Relaxed structures from a DFT study of these cases:
- an O vacancy with added F near the interface of amorphous Al2O3 on amorphous InGaZnO4
- an O vacancy near the interface of amorphous Al2O3 on amorphous InGaZnO4

They can include metastable forms and reference structures, such as a clean host or a free molecule. Learned potentials proposed many of the starting structures, and made any amorphous part.

A periodic cell (Al52FGa20In20O157Zn20, net moment 1 μB), relaxed in HSE06:
270
Lattice="11 0 0 0 11 0 0 0 25.6374" pbc="T T T"
O 7.619 9.462 0.159
O 0.281 9.934 0.228
In 2.594 3.997 0.48
Ga 8.078 3.591 0.638
O 5.711 7.271 0.594
Zn 6.95 0.175 0.712
Zn 3.544 0.559 0.69
Ga 5.765 5.431 0.962
O 6.075 3.211 1.125
O 9.057 5.154 1.127
In 3.584 7.558 1.065
O 1.403 7.707 1.104
In 9.412 9.074 1.089
O 3.91 5.431 1.173
In 10.975 6.113 1.163
O 3.139 2.264 1.609
Zn 10.939 2.916 1.624
O 3.344 9.807 1.56
O 0.423 0.975 1.732
O 9.059 2.521 1.754
Zn 1.466 9.666 1.839
O 0.99 4.456 2.138
O 5.785 0.306 2.291
O 9.665 7.494 2.503
O 8.785 10.571 2.462
Ga 5.808 2.114 2.563
O 6.415 5.57 2.774
Zn 8.464 5.794 2.962
Ga 10.358 0.31 3.065
O 4.302 7.694 3.06
Ga 2.842 2.042 3.408
O 0.382 9.715 3.469
In 4.261 9.878 3.467
Zn 8.866 2.822 3.666
O 1.075 6.701 3.661
O 7.138 2.052 3.836
O 4.6 2.692 3.847
Zn 5.03 4.701 3.941
Ga 10.753 7.953 3.948
Ga 1.373 4.865 3.956
O 2.879 0.352 4.061
In 7.386 10.914 4.172
O 1.617 3.002 4.33
O 9.34 4.549 4.282
Zn 2.891 7.113 4.271
In 6.026 7.338 4.294
O 6.029 9.395 4.377
O 10.125 1.428 4.501
O 3.232 5.176 4.535
O 7.911 6.903 4.986
Zn 1.598 10.192 5.019
O 2.969 8.843 5.104
Ga 5.707 2.424 5.496
O 6.186 4.226 5.492
O 8.758 10.068 5.507
Zn 0.15 2.978 5.694
O 10.637 8.103 5.736
O 6.549 0.88 5.947
O 0.891 4.931 5.877
In 8.259 5.02 5.966
O 5.047 6.853 6.118
In 2.81 4.072 6.387
In 9.792 0.535 6.501
O 4.139 2.349 6.573
In 8.661 8.234 6.579
Zn 0.288 6.545 6.738
O 0.843 10.748 6.729
In 3.859 8.314 6.933
O 9.736 2.612 7.03
Zn 2.735 0.96 7.123
O 1.504 2.564 7.191
O 4.14 10.41 7.304
Zn 5.641 5.426 7.388
O 9.398 6.315 7.38
O 1.74 7.71 7.615
In 6.361 10.828 7.683
O 7.415 4.443 7.782
O 7.054 8.825 7.811
Ga 0.829 9.322 7.929
O 4.007 4.514 8.021
O 8.434 0.431 8.141
In 8.08 2.56 8.487
Ga 4.418 2.731 8.559
O 6.078 1.891 8.657
O 10.137 9.068 8.656
In 0.243 3.033 8.819
Zn 8.542 5.518 9.015
O 4.194 8.34 9.034
O 3.325 1.194 9.129
Ga 3.877 10.239 9.197
O 5.928 6.125 9.291
O 1.973 9.788 9.369
O 10.95 1.121 9.592
O 9.418 3.79 9.627
Zn 2.268 7.617 9.584
In 6.295 8.156 9.647
O 5.68 10.395 9.814
O 1.689 3.902 10.006
In 9.357 10.91 9.968
Zn 1.654 0.527 10.165
O 8.337 7.052 10.243
Ga 9.993 7.905 10.151
O 4.533 3.438 10.382
Ga 4.706 5.298 10.367
O 0.506 6.944 10.409
Zn 6.127 1.255 10.565
O 8.078 1.478 10.6
O 3.222 6.432 10.776
Ga 2.877 3.016 11.179
O 9.753 9.37 11.321
In 1.241 5.349 11.585
O 2.177 1.427 11.749
In 9.18 2.845 11.685
O 3.374 9.364 11.884
O 5.442 5.933 12.039
Zn 7.538 6.252 11.964
Ga 4.22 7.522 12.001
O 5.883 8.488 11.981
O 10.929 3.729 12.168
O 5.26 1.219 12.266
O 8.113 4.497 12.419
Zn 5.003 10.331 12.405
O 2.847 4.254 12.51
O 10.139 1.161 12.844
Ga 0.965 1.301 13.113
Ga 9.783 8.902 13.102
O 8.289 7.723 13.234
Zn 4.355 4.892 13.431
O 0.542 8.265 13.447
Ga 2.275 9.12 13.357
O 3.26 7.351 13.536
Ga 5.93 2.033 13.728
O 0.635 5.58 13.674
Ga 6.678 8.421 13.773
O 7.777 2.186 13.862
Al 10.995 3.989 13.911
O 5.863 3.837 14.048
O 1.506 10.758 13.955
Al 7.753 4.044 14.082
O 6.249 10.171 14.096
O 1.01 2.63 14.359
O 9.469 9.912 14.586
Al 0.66 6.961 14.662
In 9.294 1.038 14.805
O 9.479 3.887 14.852
O 7.457 5.549 15.074
O 3.08 9.221 15.141
O 5.74 7.586 15.241
Al 3.638 7.496 15.34
O 5.309 1.43 15.408
O 4.121 5.684 15.361
O 10.2 7.213 15.598
Al 1.912 10.424 15.691
Al 6.188 10.913 15.689
Al 5.816 5.648 15.84
O 1.97 6.76 15.777
O 3.061 3.39 15.877
Al 8.65 6.459 16.049
Al 9.81 8.945 16.032
Al 1.38 2.533 16.12
Al 2.48 5.047 16.126
O 7.827 0.279 16.248
O 2.201 0.994 16.329
O 10.514 1.876 16.425
Al 4.577 2.731 16.443
O 0.697 4.265 16.402
O 8.187 8.204 16.389
O 0.426 9.645 16.411
Al 9.835 3.572 16.672
O 5.725 4.067 16.807
O 5.532 9.736 16.813
Al 6.495 8.18 16.934
O 8.067 2.8 17.22
O 8.922 5.135 17.222
O 3.953 7.667 17.293
O 6.626 6.348 17.392
Al 7.27 4.304 17.629
O 2.689 10.152 17.708
Al 7.895 1.153 17.778
Al 4.165 9.314 17.826
O 2.594 5.225 17.887
O 4.25 1.89 17.95
O 1.515 2.538 18.119
Al 0.947 9.565 18.122
Al 2.589 1.031 18.164
Al 2.736 6.888 18.345
O 10.274 3.486 18.526
Al 1.131 4.325 18.49
O 1.368 7.941 18.626
O 10.181 9.079 18.63
O 6.472 0.545 18.655
Al 10.881 1.802 18.712
O 6.716 8.46 18.718
O 9.317 0.828 18.769
O 0.84 0.197 18.867
O 0.104 5.752 18.87
Al 9.46 5.04 19.174
Al 7.192 6.754 19.153
Al 10.667 7.422 19.304
O 7.46 4.689 19.35
O 8.922 6.8 19.357
Al 5.071 1.487 19.475
O 4.528 9.337 19.608
Al 9.478 10.322 19.671
Al 6.362 9.949 19.755
O 3.272 0.85 19.926
O 3.491 6.747 19.942
O 1.906 4.262 20.282
O 5.973 6.366 20.391
O 0.438 1.933 20.513
O 5.921 2.777 20.479
O 7.969 10.178 20.481
Al 0.992 0.21 20.734
Al 4.857 7.757 20.704
Al 6.144 4.609 20.819
O 5.513 0.308 20.858
O 9.808 4.655 20.92
O 2.022 9.716 20.868
Al 2.94 5.486 21.031
Al 3.722 10.41 20.956
O 0.009 7.442 21.053
O 10.437 10.422 21.095
Al 1.361 3.058 21.437
O 6.193 8.771 21.424
O 4.384 4.633 21.69
Al 6.519 1.559 21.784
Al 1.594 8.152 21.764
Al 0.002 5.754 21.859
Al 8.844 3.737 22.026
O 3.633 8.261 21.98
O 8.256 2.053 22.078
O 1.811 6.318 22.12
Al 7.556 9.632 22.099
O 7.33 4.684 22.234
O 1.035 0.443 22.549
O 2.722 2.487 22.506
O 0.54 4.069 22.615
O 3.845 10.917 22.774
Al 4.183 3.396 22.932
Al 10.603 10.296 22.864
O 6.918 0.07 22.987
O 9.041 9.195 22.957
O 5.63 2.377 23.115
O 9.648 6.024 23.159
Al 2.48 0.894 23.314
O 0.657 8.809 23.281
Al 4.099 8.006 23.62
Al 7.797 5.504 23.743
F 4.911 6.524 23.689
Al 9.402 7.668 23.735
Al 5.326 10.813 23.741
Al 8.715 1.704 23.82
O 9.287 3.511 23.829
O 7.68 7.223 24.129
O 9.994 0.526 24.156
O 5.381 9.108 24.204
Al 0.028 3.923 24.268
O 4.136 3.481 24.701
O 2.808 8.132 24.747
O 2.138 0.642 24.979
Al 5.735 2.563 24.982
Al 1.031 8.423 25.037
O 7.551 1.949 25.139
O 6.934 4.71 25.104
Al 6.607 8.212 25.116
O 5.208 0.79 25.22
O 0.965 5.105 25.18
O 0.38 2.57 25.313
O 10.274 7.689 25.264
Al 0.417 0.763 25.505
